Relaxed structures: Sr4N2HBr

In Sr4N2HBr, every Sr atom was replaced by Ca or Pb. Each began in the structure of Sr4N2HBr, and the atoms and the lattice relaxed within its symmetry.

Sr4N2HBr (R-3m), relaxed in r2SCAN (VASP):
{"group": "R-3m", "cell": {"a": 3.879, "c": 40.927}, "sites": [["Br", "3b", 0, 0, 0.5], ["H", "3a", 0, 0, 0], ["N", "6c", 0, 0, 0.2569], ["Sr", "6c", 0, 0, 0.1092], ["Sr", "6c", 0, 0, 0.3767]]}

Sr4N2HBr (R-3m), relaxed in PBEsol (VASP):
{"group": "R-3m", "cell": {"a": 3.837, "c": 40.563}, "sites": [["Br", "3b", 0, 0, 0.5], ["H", "3a", 0, 0, 0], ["N", "6c", 0, 0, 0.2571], ["Sr", "6c", 0, 0, 0.1093], ["Sr", "6c", 0, 0, 0.3764]]}

Ca4N2HBr (R-3m), relaxed in r2SCAN (VASP):
{"group": "R-3m", "cell": {"a": 3.645, "c": 38.048}, "sites": [["Br", "3b", 0, 0, 0.5], ["Ca", "6c", 0, 0, 0.1079], ["Ca", "6c", 0, 0, 0.3767], ["H", "3a", 0, 0, 0], ["N", "6c", 0, 0, 0.2576]]}

Ca4N2HBr (R-3m), relaxed in PBEsol (VASP):
{"group": "R-3m", "cell": {"a": 3.607, "c": 37.748}, "sites": [["Br", "3b", 0, 0, 0.5], ["Ca", "6c", 0, 0, 0.1079], ["Ca", "6c", 0, 0, 0.3764], ["H", "3a", 0, 0, 0], ["N", "6c", 0, 0, 0.2578]]}

Pb4N2HBr (R-3m), unstable to distortion according to a learned potential, relaxed in PBEsol (VASP):
{"group": "R-3m", "cell": {"a": 3.7, "c": 40.225}, "sites": [["Br", "3b", 0, 0, 0.5], ["H", "3a", 0, 0, 0], ["N", "6c", 0, 0, 0.2618], ["Pb", "6c", 0, 0, 0.1066], ["Pb", "6c", 0, 0, 0.3713]]}

Ca4N2HBr (R-3m), held on the lattice of Sr4N2HBr, relaxed in r2SCAN (VASP):
{"group": "R-3m", "cell": {"a": 3.879, "c": 40.93}, "sites": [["Br", "3b", 0, 0, 0.5], ["Ca", "6c", 0, 0, 0.1082], ["Ca", "6c", 0, 0, 0.3811], ["H", "3a", 0, 0, 0], ["N", "6c", 0, 0, 0.2553]]}

Ca4N2HBr (R-3m), held on the lattice of Sr4N2HBr, relaxed in PBEsol (VASP):
{"group": "R-3m", "cell": {"a": 3.837, "c": 40.563}, "sites": [["Br", "3b", 0, 0, 0.5], ["Ca", "6c", 0, 0, 0.1081], ["Ca", "6c", 0, 0, 0.3808], ["H", "3a", 0, 0, 0], ["N", "6c", 0, 0, 0.2556]]}
